Relaxed crystal structures

Ta3C2O (C2/m), relaxed in r2SCAN:
{"group": "C2/m", "cell": {"a": 10.66, "b": 3.148, "c": 8.913, "beta": 114.67}, "sites": [["Ta", "4i", 0.0199, 0, 0.2593], ["Ta", "4i", 0.3375, 0, 0.4327], ["Ta", "4i", 0.3547, 0, 0.9186], ["C", "2a", 0, 0, 0], ["C", "2c", 0, 0, 0.5], ["C", "4i", 0.3266, 0, 0.6669], ["O", "4i", 0.3163, 0, 0.1451]]}

Hf3C2O (Immm), relaxed in r2SCAN:
{"group": "Immm", "cell": {"a": 3.26, "b": 4.587, "c": 9.849}, "sites": [["Hf", "2a", 0, 0, 0], ["Hf", "4i", 0, 0, 0.3213], ["C", "4j", 0.5, 0, 0.1652], ["O", "2d", 0.5, 0, 0.5]]}
